Relaxed structures from a DFT study of the aqueous equilibrium [Al(H2O)6]³⁺ + C5HF6O2⁻ ⇌ [Al(C5HF6O2)(H2O)4]²⁺ + 2 H2O; ligand, in any protonation state: hexafluoroacetylacetonate

They can include metastable forms and fragments. Learned potentials proposed many of the starting structures.

A dissolved species (1 Al, 5 C, 6 F, 9 H and 6 O atoms, charge +2, singlet), relaxed in B3LYP-D4 in a continuum of water:
27
pbc="F F F"
Al 0.787 -0.397 -0.906
F -3.464 -0.933 2.122
C -2.662 -1.51 1.222
F -2.213 -2.665 1.743
F -3.397 -1.809 0.139
C -1.469 -0.617 0.825
O -0.76 -1.11 -0.097
C -1.252 0.599 1.478
C -0.158 1.379 1.107
C 0.106 2.729 1.802
F 1.357 2.763 2.287
F -0.015 3.73 0.913
F -0.738 2.966 2.81
O 0.693 1.107 0.208
H -1.924 0.93 2.265
O 0.841 -1.956 -1.98
O 2.348 0.25 -1.786
O -0.244 0.532 -2.232
O 1.9 -1.273 0.384
H 0.071 -2.544 -2.075
H 1.365 -2.003 -2.798
H 2.3 1.012 -2.39
H 3.205 0.289 -1.327
H -0.63 0.051 -2.984
H -0.871 1.23 -1.977
H 2.524 -1.974 0.13
H 2.297 -0.773 1.118

A dissolved species (1 Al, 5 C, 6 F, 11 H and 7 O atoms, charge +2, singlet), relaxed in B3LYP-D4 in a continuum of water:
30
pbc="F F F"
Al -0.662 -0.094 1.497
F 0.475 1.385 -4.55
C 1.102 2.044 -3.557
F 2.424 1.994 -3.81
F 0.723 3.323 -3.611
C 0.777 1.41 -2.168
O 0.28 2.169 -1.332
C 1.119 0.028 -2.053
C 1.039 -0.705 -0.89
C 1.48 -2.184 -0.919
F 0.44 -2.985 -0.588
F 1.936 -2.593 -2.107
F 2.447 -2.399 -0.009
O 0.676 -0.316 0.268
H 1.51 -0.467 -2.939
O -0.445 -1.881 2.157
O -2.027 0.132 2.835
O -0.874 1.682 0.933
O 0.595 0.486 2.833
O -2.003 -0.718 0.269
H -0.098 -2.587 1.587
H -1.116 -2.275 2.74
H -2.962 0.226 2.589
H -1.866 0.696 3.611
H -1.72 2.153 1.004
H -0.439 1.898 0.052
H 1.251 -0.14 3.184
H 1.041 1.343 2.721
H -2.506 -1.533 0.438
H -2.594 -0.092 -0.184

A dissolved species (1 Al, 5 C, 6 F, 9 H and 6 O atoms, charge +2, singlet), relaxed in B3LYP-D4 in a continuum of water:
27
pbc="F F F"
Al -0.271 1.177 0.16
F 3.438 -0.949 -1.479
C 2.264 -1.424 -1.93
F 2.382 -2.747 -2.079
F 2.045 -0.886 -3.14
C 1.133 -1.03 -0.961
O 0.972 0.223 -0.866
C 0.411 -2.013 -0.285
C -0.601 -1.622 0.596
C -1.409 -2.682 1.371
F -1.22 -2.525 2.692
F -2.72 -2.532 1.125
F -1.066 -3.934 1.049
O -0.953 -0.438 0.855
H 0.633 -3.065 -0.439
O -1.576 2.068 1.208
O 1.001 1.287 1.589
O -1.512 1.098 -1.299
O 0.38 2.835 -0.518
H -1.523 3.022 1.39
H -2.014 1.638 1.962
H 0.956 1.996 2.254
H 1.94 1.082 1.439
H -1.209 0.9 -2.203
H -2.26 1.716 -1.366
H -0.13 3.367 -1.152
H 0.911 3.441 0.027

A dissolved species (1 Al, 5 C, 6 F, 9 H and 6 O atoms, charge +2, singlet), relaxed in B3LYP-D4 in a continuum of water:
27
pbc="F F F"
Al -0.351 0.495 -1.059
F -2.624 -0.301 2.861
C -1.41 0.258 3.001
F -1.585 1.579 3.165
F -0.855 -0.23 4.114
C -0.562 -0.01 1.741
O -1.039 0.515 0.697
C 0.602 -0.778 1.826
C 1.33 -1.025 0.662
C 2.59 -1.912 0.71
F 2.361 -3.063 0.052
F 2.96 -2.216 1.958
F 3.616 -1.295 0.107
O 1.061 -0.602 -0.501
H 0.927 -1.187 2.778
O -1.801 1.617 -1.537
O 0.323 0.525 -2.842
O -1.376 -1.065 -1.489
O 0.715 2.043 -0.673
H 1.682 1.972 -0.593
H 0.717 1.324 -3.233
H -2.086 -1.044 -2.154
H -2.592 1.696 -0.976
H 0.514 2.909 -1.068
H -2.075 1.732 -2.464
H -0.962 -1.944 -1.523
H -0.082 0.007 -3.559

A dissolved species with 12 outer waters (1 Al, 5 C, 6 F, 33 H and 18 O atoms, charge +2, singlet), relaxed in B3LYP-D4 in a continuum of water:
63
pbc="F F F"
Al 0.369 -0.452 0.172
F 4.319 -2.106 -1.924
C 3.131 -2.689 -2.169
F 3.347 -3.999 -2.342
F 2.664 -2.192 -3.323
C 2.15 -2.395 -1.014
O 1.708 -1.212 -1.007
C 1.873 -3.401 -0.086
C 1.064 -3.116 1.018
C 0.811 -4.196 2.089
F 1.239 -3.764 3.288
F -0.508 -4.441 2.193
F 1.425 -5.355 1.824
O 0.487 -2.026 1.27
H 2.315 -4.386 -0.2
O -0.908 0.16 1.416
O 1.77 0.305 1.204
O -0.922 -1.344 -0.886
O 0.29 1.074 -0.918
H -1.225 1.104 1.372
H -1.64 -0.423 1.771
H 1.575 0.447 2.173
H 2.349 1.055 0.888
H -0.809 -1.338 -1.881
H -1.905 -1.187 -0.707
H -0.383 1.179 -1.646
H 0.488 1.986 -0.571
O 3.252 2.295 0.269
H 4.118 2.474 0.666
H 3.417 1.902 -0.634
O -0.798 -1.108 -3.52
H 0.108 -1.075 -3.863
H -1.085 -0.169 -3.453
O -1.607 2.712 1.178
H -1.907 3.203 1.959
H -0.765 3.132 0.892
O -4.35 -0.475 4.356
H -3.891 0.187 4.899
H -5.159 -0.028 4.059
O -3.344 1.816 -0.775
H -2.793 2.233 -0.07
H -4.134 2.37 -0.862
O 0.823 3.495 0.073
H 1.773 3.28 0.238
H 0.821 4.198 -0.594
O 1.662 2.839 -3.427
H 0.776 2.678 -3.064
H 1.562 2.708 -4.383
O -3.459 -0.927 -0.399
H -3.523 0.052 -0.482
H -3.441 -1.105 0.567
O 3.33 1.075 -2.114
H 2.734 1.662 -2.637
H 2.772 0.316 -1.863
O -1.575 1.438 -2.788
H -2.32 1.619 -2.158
H -1.501 2.223 -3.35
O -2.86 -1.391 2.278
H -2.577 -2.29 2.506
H -3.396 -1.064 3.046
O 1.02 0.53 3.74
H 1.169 1.382 4.181
H 0.071 0.522 3.525
